Relaxed surfaces of CrGa4 (Im-3m)

Miller indices refer to the conventional cell with roughly a = 5.6 Å. A slab's termination, or an adsorbate's site, needn't be the most stable one. Unless it was free, the lattice is the bulk crystal's, which may come from another functional.

A (110) slab (4 Cr and 16 Ga atoms), relaxed in RPBE:
20
Lattice="5.7183 0 0 0 8.0868 0 0 0 22.3668" pbc="T T F"
Ga 1.255 0 7.27
Ga 4.463 0 7.27
Cr 2.859 0 9.024
Ga 1.465 2.104 9.146
Ga 4.253 2.104 9.146
Ga 1.465 5.983 9.146
Ga 4.253 5.983 9.146
Cr 0 4.043 9.362
Ga 1.427 0 11.08
Ga 4.292 0 11.08
Ga 1.427 4.043 11.287
Ga 4.292 4.043 11.287
Cr 0 0 13.005
Ga 1.465 1.94 13.221
Ga 4.253 1.94 13.221
Ga 1.465 6.147 13.221
Ga 4.253 6.147 13.221
Cr 2.859 4.043 13.343
Ga 1.255 4.043 15.097
Ga 4.463 4.043 15.097

A (110) slab with H added as an adsorbate (4 Cr, 16 Ga and 1 H atoms), relaxed in RPBE with the first 12 atoms held:
21
Lattice="5.7183 0 0 0 8.0868 0 0 0 22.3668" pbc="T T F"
Ga 1.255 0 6.02
Ga 4.463 0 6.02
Cr 2.859 0 7.774
Ga 1.465 2.104 7.896
Ga 4.253 2.104 7.896
Ga 1.465 5.983 7.896
Ga 4.253 5.983 7.896
Cr 0 4.043 8.112
Ga 1.427 0 9.83
Ga 4.292 0 9.83
Ga 1.427 4.043 10.037
Ga 4.292 4.043 10.037
Cr 0.024 -0.001 11.806
Ga 4.242 1.94 11.961
Ga 1.38 1.983 12.041
Ga 1.385 6.103 12.044
Ga 4.243 6.145 11.96
Cr 2.842 4.041 12.111
H 1.414 0.001 12.749
Ga 1.263 4.046 13.903
Ga 4.463 4.048 13.864

A (110) slab with H added as an adsorbate (4 Cr, 16 Ga and 1 H atoms), relaxed in RPBE with the first 12 atoms held:
21
Lattice="5.7183 0 0 0 8.0868 0 0 0 22.3668" pbc="T T F"
Ga 1.255 0 6.02
Ga 4.463 0 6.02
Cr 2.859 0 7.774
Ga 1.465 2.104 7.896
Ga 4.253 2.104 7.896
Ga 1.465 5.983 7.896
Ga 4.253 5.983 7.896
Cr 0 4.043 8.112
Ga 1.427 0 9.83
Ga 4.292 0 9.83
Ga 1.427 4.043 10.037
Ga 4.292 4.043 10.037
Cr 0 8.076 11.761
Ga 1.489 1.882 11.985
Ga 4.23 1.882 11.985
Ga 1.467 6.143 12.004
Ga 4.252 6.143 12.004
Cr 2.859 4.008 12.101
H 0 0.886 13.18
Ga 1.261 4.065 13.861
Ga 4.457 4.065 13.861

A (110) slab with OH added as an adsorbate (4 Cr, 16 Ga, 1 H and 1 O atoms), relaxed in RPBE with the first 12 atoms held:
22
Lattice="5.7183 0 0 0 8.0868 0 0 0 22.3668" pbc="T T F"
Ga 1.255 0 6.02
Ga 4.463 0 6.02
Cr 2.859 0 7.774
Ga 1.465 2.104 7.896
Ga 4.253 2.104 7.896
Ga 1.465 5.983 7.896
Ga 4.253 5.983 7.896
Cr 0 4.043 8.112
Ga 1.427 0 9.83
Ga 4.292 0 9.83
Ga 1.427 4.043 10.037
Ga 4.292 4.043 10.037
Ga 1.314 6.005 11.866
Ga 4.195 6.191 11.943
Cr 0.035 8.08 11.886
Ga 4.277 1.968 11.969
Ga 1.389 2.055 12.014
Cr 2.85 4.061 12.104
O 1.148 0.52 13.445
H 1.935 8.076 13.658
Ga 4.496 4.117 13.839
Ga 1.297 4.147 13.92

A (110) slab with OH added as an adsorbate (4 Cr, 16 Ga, 1 H and 1 O atoms), relaxed in RPBE with the first 12 atoms held:
22
Lattice="5.7183 0 0 0 8.0868 0 0 0 22.3668" pbc="T T F"
Ga 1.255 0 6.02
Ga 4.463 0 6.02
Cr 2.859 0 7.774
Ga 1.465 2.104 7.896
Ga 4.253 2.104 7.896
Ga 1.465 5.983 7.896
Ga 4.253 5.983 7.896
Cr 0 4.043 8.112
Ga 1.427 0 9.83
Ga 4.292 0 9.83
Ga 1.427 4.043 10.037
Ga 4.292 4.043 10.037
Ga 4.246 1.954 11.937
Ga 1.359 2.059 11.883
Ga 1.353 6.018 11.871
Ga 4.229 6.149 11.968
Cr 0.023 8.072 11.983
Cr 2.846 4.035 12.087
O 0.53 0.204 13.774
Ga 4.475 4.061 13.836
Ga 1.269 4.039 13.874
H 0.651 7.47 14.276
